Relaxed point defects in Al2MgTe4 (Aem2)

Each is one defect in a periodic cell, named by the atoms that it adds and removes. Nearby atoms may have rearranged, and its site needn't be the most stable one. Unless it was free, the lattice is the bulk crystal's, which may come from another functional.

Mg in place of one Te atom (Al16Mg9Te31, charge -2), relaxed in r2SCAN+rVV10:
56
Lattice="8.7584 -8.6327 0 -8.7584 -8.6327 0 0 -8.6327 -11.9142" pbc="T T T"
Mg -4.303 -21.54 -11.803
Mg 4.453 -17.309 -11.803
Al 0.013 -17.24 -11.814
Al 0.018 -12.982 -11.813
Te 1.952 -21.707 -10.439
Te -6.807 -17.144 -10.437
Te -2.118 -17.309 -10.312
Te -2.115 -12.909 -10.314
Te 2.098 -17.204 -10.238
Te 2.103 -13.015 -10.237
Te -2.074 -21.435 -10.148
Te 6.682 -17.415 -10.148
Al 2.092 -19.542 -8.999
Al 2.094 -10.676 -8.998
Al -2.108 -15.108 -8.879
Al 6.627 -15.109 -8.942
Te -4.378 -10.889 -7.767
Te 4.38 -10.698 -7.76
Te 4.373 -15.109 -7.681
Te -4.382 -15.111 -7.645
Te -0.105 -19.448 -7.45
Te 0.13 -15.109 -7.396
Te -0.105 -10.769 -7.449
Te 0.145 -6.475 -7.442
Mg 4.423 -12.886 -6.098
Mg -4.334 -8.701 -6.103
Mg -4.302 -17.262 -5.954
Mg -4.303 -12.957 -5.957
Al 0.164 -17.319 -5.838
Al 0.164 -12.899 -5.839
Al 0.051 -8.618 -5.845
Al 0.05 -4.333 -5.844
Te 2.268 -17.425 -4.387
Te 6.663 -13.043 -4.364
Te 2.266 -12.79 -4.385
Te -2.096 -8.545 -4.366
Te -1.962 -17.211 -4.267
Te -1.963 -13.008 -4.268
Te -6.581 -12.875 -4.299
Te 2.176 -8.71 -4.298
Al 1.766 -15.109 -2.956
Al 6.726 -10.865 -2.881
Al -2.033 -10.722 -2.882
Al 2.225 -6.476 -2.912
Mg -0.811 -15.109 -2.115
Te -4.552 -6.475 -1.797
Te -4.316 -10.806 -1.673
Te 4.443 -10.777 -1.673
Te 4.485 -6.475 -1.587
Te 0.167 -10.695 -1.46
Te -0.052 -6.478 -1.5
Te 0.167 -2.259 -1.457
Al -0.24 -17.051 -0.222
Al -0.24 -13.167 -0.224
Mg -4.466 -8.56 -0.05
Mg 4.293 -13.023 -0.05

Mg in place of one Te atom (Al16Mg9Te31, charge -4), loosely relaxed in r2SCAN+rVV10:
56
Lattice="8.7584 -8.6327 0 -8.7584 -8.6327 0 0 -8.6327 -11.9142" pbc="T T T"
Al 0.032 -17.296 -11.887
Al 0.031 -12.923 -11.882
Mg -4.228 -21.545 -11.838
Mg 4.531 -17.305 -11.84
Te 2.063 -21.62 -10.38
Te -6.692 -17.23 -10.382
Te -1.948 -21.507 -10.283
Te -2.049 -17.338 -10.284
Te 6.809 -17.343 -10.284
Te 2.136 -17.134 -10.312
Te 2.137 -13.083 -10.309
Te -2.055 -12.88 -10.285
Al 2.203 -19.452 -9.015
Al 6.6 -15.109 -8.989
Al 2.201 -10.764 -9.014
Al -2.084 -15.109 -8.908
Te -4.37 -15.108 -7.685
Te -4.303 -10.763 -7.706
Te 4.453 -10.82 -7.704
Te 4.386 -15.11 -7.642
Te -0.041 -19.419 -7.486
Te -0.043 -10.8 -7.486
Te 0.121 -6.477 -7.469
Te 0.121 -15.11 -7.405
Mg -4.377 -17.296 -6.04
Mg 4.306 -17.274 -5.96
Mg -4.378 -12.92 -6.042
Mg 4.306 -12.945 -5.962
Al 0.026 -8.639 -5.89
Al 0.027 -4.315 -5.89
Al 0.176 -17.317 -5.83
Al 0.176 -12.903 -5.831
Te -2.059 -17.295 -4.396
Te 6.67 -13.031 -4.367
Te -2.061 -12.921 -4.395
Te -2.088 -8.56 -4.366
Te 2.151 -17.289 -4.259
Te -6.619 -12.863 -4.33
Te 2.151 -12.927 -4.26
Te 2.14 -8.725 -4.331
Al 2.133 -6.478 -2.953
Al 6.729 -10.867 -2.847
Al -2.032 -10.72 -2.842
Mg -1.356 -15.106 -2.368
Al 1.512 -15.108 -2.119
Te -4.348 -10.792 -1.685
Te 4.415 -10.794 -1.686
Te -4.439 -6.479 -1.743
Te 4.426 -6.475 -1.666
Te -0.134 -6.475 -1.531
Te 0.127 -10.816 -1.417
Te 0.126 -2.141 -1.418
Al -0.007 -16.406 -0.279
Al -0.007 -13.808 -0.278
Mg -4.393 -8.561 -0.003
Mg -4.398 -4.394 -0.006

Mg in place of one Te atom (Al16Mg9Te31, charge +1, atomic moments summing to 0.3 μB), relaxed in r2SCAN+rVV10:
56
Lattice="8.7584 -8.6327 0 -8.7584 -8.6327 0 0 -8.6327 -11.9142" pbc="T T T"
Al 0.026 -17.218 -11.896
Al 0.025 -12.996 -11.893
Al -0.044 -21.538 -11.767
Al -0.04 -8.677 -11.766
Te -2.082 -17.341 -10.366
Te -2.082 -12.877 -10.361
Te 2.066 -21.633 -10.252
Te 2.105 -17.115 -10.331
Te 2.104 -13.097 -10.33
Te -2.14 -21.501 -10.237
Te 6.624 -17.352 -10.234
Te -6.69 -17.214 -10.248
Al -2.151 -15.11 -8.976
Al 2.102 -19.352 -8.927
Al 2.107 -10.862 -8.923
Al 6.623 -15.109 -8.846
Te -4.426 -15.108 -7.758
Te 4.32 -15.108 -7.666
Te 4.401 -10.835 -7.74
Te -4.363 -10.746 -7.742
Te 0.097 -15.109 -7.469
Te -0.16 -19.379 -7.433
Te -0.157 -10.837 -7.431
Te 0.095 -6.477 -7.39
Mg -4.516 -12.921 -6.116
Mg 4.242 -8.66 -6.115
Mg 4.344 -17.271 -5.982
Mg 4.345 -12.944 -5.981
Al -0.013 -17.22 -5.856
Al -0.011 -12.998 -5.855
Al -0.035 -8.655 -5.815
Al -0.036 -4.297 -5.818
Te -2.233 -17.212 -4.372
Te -2.232 -13.006 -4.372
Te 2.057 -17.362 -4.289
Te 6.602 -13.024 -4.278
Te 2.058 -12.859 -4.286
Te -6.654 -12.827 -4.343
Te 2.107 -8.755 -4.341
Te -2.158 -8.561 -4.278
Al 2.55 -6.473 -3.001
Al 2.099 -15.111 -2.948
Al -2.196 -10.786 -2.889
Al 6.562 -10.799 -2.887
Mg -3.2 -15.111 -2.524
Te -4.448 -10.999 -1.653
Te 4.308 -10.592 -1.653
Te -4.434 -6.476 -1.65
Te 0.166 -6.472 -1.611
Te 0.084 -10.809 -1.51
Te 0.085 -2.141 -1.509
Te -0.17 -15.108 -1.438
Mg 4.325 -12.858 -0.028
Mg -4.434 -8.729 -0.03
Mg 4.436 -8.309 -0.04
Mg 4.43 -4.65 -0.043

Mg in place of one Te atom (Al16Mg9Te31, charge -1, atomic moments summing to 0.4 μB), relaxed in r2SCAN+rVV10:
56
Lattice="8.7584 -8.6327 0 -8.7584 -8.6327 0 0 -8.6327 -11.9142" pbc="T T T"
Mg 4.508 -17.327 -11.864
Mg -4.346 -21.501 -11.796
Al 0.069 -17.248 -11.845
Al 0.021 -12.958 -11.774
Te 7.028 -17.029 -10.694
Te 1.89 -21.697 -10.433
Te -2.019 -17.329 -10.283
Te -6.528 -17.202 -10.294
Te 2.161 -17.201 -10.286
Te -2.138 -12.889 -10.315
Te -2.114 -21.281 -10.151
Te 2.1 -13.044 -10.195
Al 2.065 -19.505 -9.002
Al 6.722 -15.007 -9.027
Al -2.094 -15.104 -8.902
Al 2.168 -10.757 -8.881
Te -4.374 -10.804 -7.814
Te -4.367 -15.155 -7.671
Te 4.469 -15.152 -7.74
Te -0.111 -10.754 -7.453
Te 4.383 -10.832 -7.532
Te 0.176 -6.463 -7.462
Te -0.138 -19.428 -7.445
Te 0.126 -15.108 -7.411
Mg 4.383 -17.303 -6.057
Mg -4.379 -12.94 -6.087
Mg -4.326 -17.258 -5.91
Mg 4.3 -13.066 -5.914
Al 0.013 -4.329 -5.856
Al 0.101 -17.296 -5.837
Al 0.113 -12.914 -5.847
Al 0.022 -8.599 -5.849
Te -6.588 -12.879 -4.358
Te -2.079 -12.94 -4.364
Te -2.117 -8.502 -4.354
Te 2.172 -17.486 -4.346
Te 6.666 -13.06 -4.315
Te 2.138 -8.728 -4.286
Te -1.99 -17.193 -4.205
Te 2.069 -13.099 -4.218
Al 2.209 -6.461 -2.968
Al 6.716 -10.873 -2.853
Al -2.08 -10.694 -2.906
Al 1.572 -15.512 -2.577
Mg -1.236 -14.844 -2.205
Te -4.36 -10.799 -1.703
Te 4.411 -10.809 -1.693
Te -4.667 -6.51 -1.737
Te 4.457 -6.44 -1.592
Te 0.141 -10.722 -1.505
Te -0.025 -6.454 -1.483
Te 0.215 -2.288 -1.499
Al 0.517 -17.017 -0.435
Al -0.317 -13.099 -0.183
Mg 4.253 -13.024 -0.025
Mg -4.289 -8.606 -0.029

Mg in place of one Te atom (Al16Mg9Te31, charge -3, atomic moments summing to 0.3 μB), loosely relaxed in r2SCAN+rVV10:
56
Lattice="8.7584 -8.6327 0 -8.7584 -8.6327 0 0 -8.6327 -11.9142" pbc="T T T"
Al 0.05 -17.3 -11.877
Al 0.052 -12.917 -11.876
Mg -4.244 -21.525 -11.822
Mg 4.514 -17.327 -11.822
Te 2.083 -21.645 -10.333
Te -1.919 -21.528 -10.324
Te -2.059 -17.328 -10.317
Te 6.84 -17.32 -10.328
Te -6.675 -17.206 -10.333
Te 2.136 -17.154 -10.286
Te 2.137 -13.063 -10.286
Te -2.06 -12.891 -10.321
Al 2.174 -19.458 -8.979
Al 6.622 -15.109 -8.981
Al 2.173 -10.76 -8.977
Al -2.085 -15.109 -8.921
Te -4.36 -15.109 -7.682
Te 4.4 -15.107 -7.657
Te -4.305 -10.762 -7.72
Te 4.451 -10.823 -7.718
Te -0.074 -19.439 -7.475
Te -0.077 -10.782 -7.475
Te 0.116 -15.11 -7.41
Te 0.126 -6.477 -7.446
Mg -4.369 -17.297 -6.043
Mg 4.328 -17.27 -5.969
Mg -4.368 -12.919 -6.046
Mg 4.327 -12.947 -5.967
Al 0.021 -8.63 -5.86
Al 0.023 -4.326 -5.859
Al 0.148 -17.318 -5.845
Al 0.149 -12.903 -5.846
Te -2.059 -17.287 -4.37
Te -2.06 -12.929 -4.372
Te 2.142 -17.303 -4.29
Te 6.664 -13.047 -4.335
Te -6.599 -12.852 -4.326
Te 2.141 -12.918 -4.287
Te 2.155 -8.735 -4.327
Te -2.094 -8.543 -4.334
Al 2.195 -6.477 -2.981
Al 6.732 -10.87 -2.838
Al -2.027 -10.717 -2.834
Mg -1.337 -15.106 -2.404
Al 1.398 -15.112 -2.371
Te -4.347 -10.79 -1.688
Te 4.412 -10.794 -1.689
Te -4.687 -6.476 -1.721
Te 4.455 -6.478 -1.623
Te -0.047 -6.475 -1.522
Te 0.147 -10.819 -1.422
Te 0.144 -2.133 -1.422
Al 0.071 -16.48 -0.246
Al 0.067 -13.737 -0.244
Mg -4.414 -8.576 -0.007
Mg -4.415 -4.376 -0.009

Al in place of one Te atom (Al17Mg8Te31, charge +1), relaxed in r2SCAN+rVV10:
56
Lattice="8.7584 -8.6327 0 -8.7584 -8.6327 0 0 -8.6327 -11.9142" pbc="T T T"
Al -0.093 -25.674 -11.84
Al -0.109 -21.542 -11.842
Al 0.109 -17.304 -11.793
Mg -4.421 -12.922 -11.748
Al 0.019 -12.851 -11.739
Al -6.521 -17.076 -10.782
Te -2.115 -17.417 -10.459
Te 6.6 -17.385 -10.283
Te 2.181 -17.177 -10.289
Te 1.965 -21.613 -10.242
Te -2.157 -21.485 -10.232
Te -2.092 -12.883 -10.203
Te 2.149 -12.844 -10.229
Al -2.145 -15.209 -8.99
Al 2.452 -10.459 -9.015
Al 2.067 -19.384 -8.854
Al 6.526 -15.145 -8.928
Te -4.507 -15.258 -7.887
Te 4.276 -15.121 -7.663
Te -4.392 -10.803 -7.684
Te 4.58 -10.797 -7.588
Te 0.099 -15.197 -7.506
Te 0.107 -10.701 -7.513
Te 0.055 -6.517 -7.488
Te -0.182 -19.408 -7.427
Mg -4.46 -13.075 -6.173
Mg -4.381 -17.256 -5.965
Mg 4.272 -17.283 -5.982
Al 0.115 -12.955 -5.998
Mg 4.402 -12.986 -5.96
Al -0.019 -4.344 -5.883
Al -0.049 -17.275 -5.811
Al 0.023 -8.618 -5.847
Te -2.084 -13.113 -4.601
Te -6.644 -12.866 -4.385
Te -2.139 -17.211 -4.252
Te 6.673 -13.139 -4.281
Te 2.125 -12.945 -4.284
Te 2.092 -8.708 -4.283
Te -2.158 -8.637 -4.306
Te 2.048 -17.378 -4.246
Al -2.124 -11.001 -3.091
Al 2.098 -6.443 -2.97
Al 1.858 -15.157 -2.866
Al 6.637 -10.867 -2.932
Te -4.317 -10.76 -1.781
Te 4.335 -10.95 -1.736
Te 4.342 -6.447 -1.709
Te -0.462 -14.966 -1.603
Te 0.116 -10.805 -1.561
Te -0.106 -6.447 -1.403
Te 0.08 -2.105 -1.442
Mg -2.891 -8.412 -1.263
Te -5.143 -6.876 -0.825
Mg 4.393 -8.7 -0.116
Mg -4.388 -12.904 -0.021

Al in place of one Te atom (Al17Mg8Te31, charge +3), relaxed in r2SCAN+rVV10:
56
Lattice="8.7584 -8.6327 0 -8.7584 -8.6327 0 0 -8.6327 -11.9142" pbc="T T T"
Al 0.011 -17.307 -11.82
Al -0.025 -12.916 -11.82
Al 0.033 -21.529 -11.748
Mg -4.33 -21.345 -11.678
Al 0.004 -8.732 -11.733
Te 2.195 -17.109 -10.423
Te -2.097 -17.389 -10.298
Te 6.618 -17.372 -10.281
Te 2.072 -13.126 -10.279
Te -2.112 -12.841 -10.279
Te 2.129 -21.638 -10.239
Te -2.041 -21.522 -10.195
Te -6.657 -17.242 -10.229
Al 2.193 -19.335 -8.956
Al -2.146 -15.121 -8.961
Al 2.102 -10.87 -8.873
Al 6.614 -15.158 -8.848
Te -4.439 -15.128 -7.766
Te 4.31 -15.131 -7.698
Te -4.327 -10.788 -7.669
Te 4.388 -10.83 -7.674
Te -0.109 -19.338 -7.498
Te 0.115 -15.114 -7.486
Te -0.189 -10.882 -7.433
Te 0.11 -6.509 -7.42
Mg -4.465 -17.254 -6.082
Mg -4.464 -12.999 -6.083
Mg 4.362 -17.268 -5.992
Mg 4.338 -12.99 -5.994
Al -0.049 -21.518 -5.94
Al 0.057 -17.214 -5.881
Al -0.068 -8.715 -5.877
Al -0.004 -13.042 -5.838
Te -2.149 -17.199 -4.354
Te 6.645 -13.021 -4.357
Te 2.099 -17.38 -4.296
Te -2.205 -13.119 -4.27
Te 2.072 -12.852 -4.294
Te -6.692 -12.815 -4.328
Te 2.072 -8.771 -4.297
Te -2.135 -8.624 -4.294
Al 1.433 -6.471 -3.398
Al 2.202 -15.115 -3.005
Al -2.171 -10.826 -2.864
Al 6.61 -10.83 -2.912
Al -2.673 -15.241 -2.35
Te 4.317 -10.674 -1.763
Te -4.494 -10.885 -1.741
Te -4.356 -6.452 -1.69
Te 0.111 -10.827 -1.503
Te -0.26 -6.479 -1.456
Te 0.123 -2.157 -1.513
Te -0.007 -15.135 -1.391
Mg 4.542 -8.431 -0.199
Mg 4.362 -12.865 -0.038
Mg -4.402 -8.657 -0.034

Al in place of one Te atom (Al17Mg8Te31, charge -3), loosely relaxed in r2SCAN+rVV10:
56
Lattice="8.7584 -8.6327 0 -8.7584 -8.6327 0 0 -8.6327 -11.9142" pbc="T T T"
Mg -4.236 -21.58 -11.884
Al 0.024 -17.305 -11.874
Mg 4.521 -17.269 -11.886
Al 0.024 -12.914 -11.872
Te 2.087 -21.666 -10.359
Te -6.676 -17.187 -10.358
Te -1.966 -21.512 -10.267
Te -2.07 -17.337 -10.298
Te 6.791 -17.341 -10.269
Te 2.134 -17.17 -10.322
Te 2.134 -13.049 -10.322
Te -2.072 -12.881 -10.298
Al 2.155 -19.462 -9
Al 2.152 -10.757 -8.998
Al -2.096 -15.109 -8.909
Al 6.603 -15.11 -8.948
Te -4.377 -15.107 -7.687
Te 4.361 -15.109 -7.656
Te -4.346 -10.777 -7.716
Te 4.411 -10.807 -7.715
Te -0.073 -19.425 -7.476
Te -0.075 -10.794 -7.473
Te 0.123 -15.11 -7.421
Te 0.114 -6.478 -7.448
Mg -4.372 -17.291 -6.025
Mg 4.335 -17.275 -5.973
Mg -4.373 -12.925 -6.024
Mg 4.332 -12.943 -5.975
Al 0.024 -8.638 -5.867
Al 0.022 -4.316 -5.87
Al 0.107 -17.304 -5.835
Al 0.106 -12.917 -5.835
Te -2.078 -17.253 -4.381
Te -2.078 -12.965 -4.379
Te 6.665 -13.034 -4.352
Te 2.14 -17.304 -4.287
Te -6.628 -12.864 -4.321
Te 2.139 -12.915 -4.286
Te 2.134 -8.719 -4.321
Te -2.092 -8.555 -4.348
Al -2.051 -10.761 -2.887
Al 6.708 -10.826 -2.892
Al 2.14 -6.475 -2.925
Al 1.637 -15.11 -2.51
Al -0.875 -15.108 -2.038
Te -4.499 -6.476 -1.757
Te -4.35 -10.797 -1.693
Te 4.411 -10.787 -1.695
Te 4.45 -6.475 -1.717
Te -0.14 -6.476 -1.516
Te 0.122 -10.838 -1.433
Te 0.118 -2.115 -1.432
Al -0.005 -16.626 -0.189
Al -0.003 -13.592 -0.187
Mg -4.392 -8.581 -0.028
Mg -4.39 -4.369 -0.031

Al in place of one Te atom (Al17Mg8Te31, charge +2, atomic moments summing to 0.4 μB), loosely relaxed in r2SCAN+rVV10:
56
Lattice="8.7584 -8.6327 0 -8.7584 -8.6327 0 0 -8.6327 -11.9142" pbc="T T T"
Al -0.138 -21.591 -11.894
Mg 4.38 -21.563 -11.912
Al 0.125 -17.353 -11.814
Al 0.008 -12.833 -11.771
Al -0.011 -25.684 -11.727
Te -2.111 -17.447 -10.496
Te 1.987 -21.774 -10.327
Te 2.196 -17.357 -10.293
Al -6.495 -16.303 -10.265
Te -2.117 -12.885 -10.261
Te -2.135 -21.497 -10.237
Te 6.663 -17.407 -10.217
Te 2.111 -12.697 -10.24
Al -2.139 -15.226 -9.088
Al 6.535 -15.139 -8.909
Al 2.21 -10.389 -8.909
Al 2.06 -19.534 -8.815
Te -4.558 -15.299 -8.004
Te 4.269 -15.112 -7.686
Te -4.38 -10.869 -7.696
Te 4.463 -10.774 -7.686
Te 0.092 -15.193 -7.58
Te 0.057 -6.53 -7.451
Te -0.201 -19.463 -7.434
Te -0.05 -10.716 -7.426
Mg -4.477 -13.104 -6.149
Mg 4.285 -17.297 -6.025
Al 0.087 -13.016 -5.98
Mg 4.397 -12.964 -5.98
Mg 4.364 -8.659 -5.996
Al -0.025 -17.275 -5.88
Al 0.009 -8.617 -5.785
Al -0.008 -4.351 -5.841
Te -2.099 -13.185 -4.565
Te -6.628 -12.878 -4.354
Te 2.058 -17.409 -4.3
Te -2.122 -17.192 -4.333
Te 6.669 -13.094 -4.259
Te 2.12 -12.967 -4.298
Te 2.116 -8.715 -4.278
Te -2.179 -8.643 -4.289
Al -2.134 -11.033 -3.098
Al 1.892 -15.196 -2.901
Al 6.685 -10.792 -2.928
Al 2.135 -6.46 -2.939
Te 4.359 -10.871 -1.784
Te -4.325 -10.764 -1.812
Te -0.421 -15.074 -1.581
Te 0.133 -10.853 -1.595
Te 4.356 -6.432 -1.64
Te -0.075 -6.465 -1.389
Te 0.165 -2.035 -1.416
Mg -2.895 -8.422 -1.298
Te -5.11 -6.858 -0.883
Mg 4.453 -8.7 -0.08
Mg -4.394 -12.847 -0.001

Al in place of one Te atom (Al17Mg8Te31, charge -2, atomic moments summing to 0.3 μB), relaxed in r2SCAN+rVV10:
56
Lattice="8.7584 -8.6327 0 -8.7584 -8.6327 0 0 -8.6327 -11.9142" pbc="T T T"
Mg -4.329 -21.576 -11.909
Mg 4.429 -17.271 -11.907
Al -0.011 -17.255 -11.823
Al -0.008 -12.964 -11.825
Te 2.023 -21.653 -10.367
Te -6.738 -17.199 -10.362
Te -2.129 -17.328 -10.3
Te 2.102 -17.171 -10.284
Te 2.105 -13.047 -10.285
Te -2.126 -12.891 -10.302
Te -2.1 -21.449 -10.222
Te 6.658 -17.404 -10.221
Al 2.139 -19.465 -8.967
Al 6.609 -15.11 -8.971
Al 2.138 -10.755 -8.964
Al -2.146 -15.109 -8.89
Te -4.414 -15.107 -7.653
Te 4.359 -15.109 -7.7
Te -4.352 -10.838 -7.713
Te 4.407 -10.749 -7.713
Te -0.096 -19.427 -7.469
Te -0.099 -10.792 -7.468
Te 0.113 -6.477 -7.475
Te 0.099 -15.108 -7.426
Mg 4.41 -17.29 -6.056
Mg 4.408 -12.929 -6.054
Mg -4.32 -17.269 -5.963
Mg -4.321 -12.947 -5.959
Al 0.032 -8.63 -5.88
Al 0.028 -4.323 -5.88
Al 0.082 -17.298 -5.847
Al 0.08 -12.92 -5.844
Te 2.201 -17.366 -4.387
Te 6.669 -13.046 -4.362
Te 2.199 -12.851 -4.382
Te -2.087 -8.544 -4.365
Te -2.027 -17.199 -4.299
Te -2.027 -13.022 -4.294
Te -6.628 -12.873 -4.325
Te 2.134 -8.711 -4.326
Al 1.925 -15.11 -2.908
Al -2.085 -10.757 -2.927
Al 6.675 -10.829 -2.929
Al 2.162 -6.476 -2.924
Te -4.407 -6.476 -1.794
Al -0.262 -15.11 -1.664
Te -4.371 -10.792 -1.717
Te 4.391 -10.789 -1.718
Te 4.452 -6.476 -1.707
Te 0.113 -10.744 -1.464
Te -0.115 -6.478 -1.507
Te 0.112 -2.208 -1.463
Al -0.127 -17.086 -0.091
Al -0.126 -13.132 -0.094
Mg 4.314 -13.001 -0.06
Mg -4.447 -8.581 -0.058

Al in place of one Mg atom (Al33Mg15Te64, charge +1), relaxed in r2SCAN+rVV10:
112
Lattice="-8.7584 8.6327 -11.9142 -8.7584 8.6327 11.9142 8.7584 8.6327 -11.9142" pbc="T T T"
Al 2.182 15.085 -20.818
Te -0.092 15.13 -19.398
Al 0.006 12.95 -17.801
Te -2.11 12.88 -16.268
Te 2.101 13.045 -16.256
Te -2.113 17.355 -16.249
Al 2.141 10.797 -14.887
Al -2.131 15.112 -14.872
Te 4.412 10.787 -13.656
Te -4.414 15.081 -13.658
Te -4.336 19.448 -13.661
Te -4.356 10.73 -13.563
Te -0.124 10.806 -13.442
Te 0.119 15.107 -13.421
Mg 4.372 12.952 -11.97
Mg -4.381 17.266 -11.971
Al -8.739 8.627 -11.887
Al -0.024 8.637 -11.887
Mg -4.384 12.982 -11.901
Mg -4.375 21.547 -11.901
Al -8.761 12.964 -11.835
Al 0.007 12.953 -11.83
Al -8.761 17.263 -11.83
Al -8.767 21.577 -11.829
Te -2.22 8.564 -10.386
Te -6.544 8.698 -10.384
Te 6.711 8.542 -10.299
Te 2.042 8.719 -10.3
Te -6.674 12.862 -10.279
Te 2.101 12.859 -10.29
Te -2.097 13.047 -10.284
Te -2.106 17.181 -10.295
Te -6.657 17.346 -10.294
Te -6.663 21.489 -10.282
Al 2.131 6.469 -8.925
Al -10.887 10.795 -8.928
Al -2.18 10.814 -8.91
Al -6.632 15.113 -8.903
Al 2.139 15.107 -8.922
Al -10.895 19.424 -8.926
Te -4.307 6.479 -7.693
Te 4.42 6.489 -7.729
Te -4.445 10.788 -7.692
Te 4.346 10.775 -7.726
Te -4.345 15.106 -7.704
Te -4.405 19.427 -7.7
Te -0.107 6.471 -7.456
Te -8.65 10.795 -7.456
Te 0.092 10.768 -7.486
Te -8.894 15.113 -7.459
Te -0.119 15.104 -7.477
Te -8.639 19.426 -7.477
Mg -4.38 8.634 -5.985
Mg 4.378 8.632 -6.015
Mg 4.372 12.938 -6.038
Mg -4.39 12.958 -6
Mg -4.38 17.265 -6.009
Al 0.007 4.304 -5.862
Al -8.762 8.638 -5.863
Al 0.001 8.627 -5.864
Al -0.008 12.948 -5.888
Al -8.768 12.963 -5.862
Al -8.756 17.277 -5.879
Al -0.004 17.253 -5.879
Te 2.107 13.014 -4.354
Te -2.094 4.226 -4.326
Te 2.134 4.378 -4.321
Te -6.662 8.541 -4.329
Te 2.109 8.547 -4.334
Te -2.099 8.728 -4.329
Te -2.104 12.848 -4.343
Te -10.896 12.882 -4.32
Te -6.668 13.036 -4.326
Te -6.662 17.18 -4.336
Te -10.875 17.376 -4.342
Te -2.099 17.352 -4.336
Al -2.134 6.478 -2.961
Al -6.621 10.787 -2.956
Al 2.133 10.786 -2.952
Al -10.869 15.142 -2.979
Al -2.138 15.1 -2.977
Te -4.338 10.789 -1.752
Te -4.411 6.476 -1.747
Te -4.403 15.111 -1.737
Te -13.151 15.168 -1.643
Te -0.117 2.162 -1.52
Te 0.123 6.478 -1.516
Te -8.881 10.788 -1.517
Te -0.119 10.792 -1.505
Te -8.639 15.102 -1.522
Te 0.126 15.09 -1.527
Mg -4.38 8.634 -0.053
Mg -4.373 12.943 -0.056
Al -13.14 17.267 -0.084
Mg -4.38 17.267 -0.04
Al -8.76 8.635 0.084
Al -8.759 12.933 0.078
Te -2.106 4.403 1.61
Te -2.105 8.545 1.619
Te -6.658 8.717 1.619
Te -6.656 12.864 1.61
Te -10.846 13.04 1.635
Te -2.104 13.042 1.625
Al -10.882 10.786 3.007
Te -4.333 6.468 4.196
Te -4.417 10.796 4.201
Te -8.622 10.784 4.454
Mg -4.379 8.631 5.874
Mg -13.127 12.943 5.915
Mg -4.373 12.961 5.877
Te -6.644 8.525 7.572
Al -6.646 10.755 8.94

Mg in place of one Al atom (Al31Mg17Te64, charge -1), relaxed in r2SCAN+rVV10:
112
Lattice="-8.7584 8.6327 -11.9142 -8.7584 8.6327 11.9142 8.7584 8.6327 -11.9142" pbc="T T T"
Te -0.078 15.104 -19.406
Al 0.01 12.966 -17.804
Te -2.092 12.865 -16.262
Te -2.099 17.348 -16.274
Te 2.102 13.022 -16.249
Al 2.138 10.787 -14.865
Al -2.132 15.111 -14.89
Te -4.346 10.8 -13.67
Te 4.413 10.781 -13.658
Te -4.398 15.109 -13.652
Te -4.337 19.424 -13.668
Te -0.121 10.79 -13.423
Te 0.117 15.109 -13.428
Mg -4.387 12.94 -11.962
Mg -4.383 17.273 -11.966
Mg -4.394 21.584 -11.97
Mg -8.758 8.633 -11.859
Al -8.771 12.959 -11.857
Al -8.746 21.573 -11.856
Al -0.002 8.634 -11.824
Al -0.004 12.949 -11.833
Al -8.759 17.267 -11.836
Te -2.104 8.551 -10.302
Te 2.101 8.71 -10.302
Te -6.669 12.875 -10.3
Te 2.104 12.873 -10.303
Te -2.104 13.04 -10.293
Te -2.102 17.18 -10.296
Te -6.659 17.351 -10.293
Te -6.65 21.494 -10.289
Te 6.571 8.533 -10.234
Te -6.572 8.73 -10.234
Al -6.557 6.504 -8.943
Al 2.138 6.477 -8.913
Al -2.135 10.789 -8.919
Al 6.562 10.763 -8.949
Al -6.625 15.106 -8.922
Al 2.134 15.107 -8.909
Al -10.888 19.426 -8.927
Te -4.299 6.442 -7.675
Te 4.41 6.465 -7.695
Te -4.401 10.802 -7.691
Te 4.31 10.825 -7.673
Te -4.347 15.112 -7.704
Te -4.403 19.406 -7.688
Te -0.123 6.479 -7.478
Te -8.677 10.794 -7.491
Te 0.123 10.786 -7.479
Te -8.876 15.108 -7.466
Te -0.111 15.112 -7.452
Te -8.64 19.424 -7.466
Mg -4.375 8.624 -6.025
Mg 4.374 8.641 -6.026
Mg -4.384 12.954 -6.013
Mg -4.362 17.253 -5.987
Mg -4.378 21.57 -6
Al 0.005 4.331 -5.875
Al -8.759 8.632 -5.912
Al -0.001 8.633 -5.88
Al -8.769 12.934 -5.89
Al -0.006 12.936 -5.875
Al -8.759 17.265 -5.877
Te -2.106 4.244 -4.353
Te 2.121 4.441 -4.366
Te -6.662 8.556 -4.358
Te -2.122 12.824 -4.367
Te 2.105 13.02 -4.353
Te 2.103 8.548 -4.344
Te -2.105 8.723 -4.344
Te -10.862 12.871 -4.337
Te -6.667 13.029 -4.347
Te -6.659 17.18 -4.336
Te -2.099 17.308 -4.311
Te -10.86 17.355 -4.336
Al -2.131 6.48 -2.967
Al -6.625 10.788 -2.969
Al 2.135 10.788 -2.963
Al -10.893 15.111 -2.958
Al 2.106 2.228 -2.937
Al -2.1 15.04 -2.941
Te -4.412 6.476 -1.75
Te -4.401 15.099 -1.752
Te -4.353 10.79 -1.74
Te -13.163 15.116 -1.741
Te -0.138 2.278 -1.569
Te 0.144 14.988 -1.571
Te 0.114 6.5 -1.509
Te -8.877 10.79 -1.513
Te -0.112 10.769 -1.508
Te -8.639 15.108 -1.508
Mg -4.363 4.313 -0.056
Mg -4.377 8.629 -0.051
Mg -4.37 12.957 -0.047
Mg -13.165 17.278 -0.03
Mg -4.351 17.255 -0.029
Al -8.759 8.633 0.079
Al -8.756 12.948 0.082
Te -2.108 4.411 1.625
Te -2.101 8.544 1.621
Te -6.659 8.714 1.62
Te -6.657 12.863 1.622
Te -10.864 13.03 1.612
Te -2.09 13.028 1.615
Al -10.89 10.792 3
Te -4.346 6.494 4.222
Te -4.402 10.788 4.214
Te -8.647 10.788 4.461
Mg -4.381 4.332 5.913
Mg -4.395 8.645 5.925
Mg -4.375 12.949 5.901
Al -8.758 8.633 6.068
Te -6.659 8.596 7.604
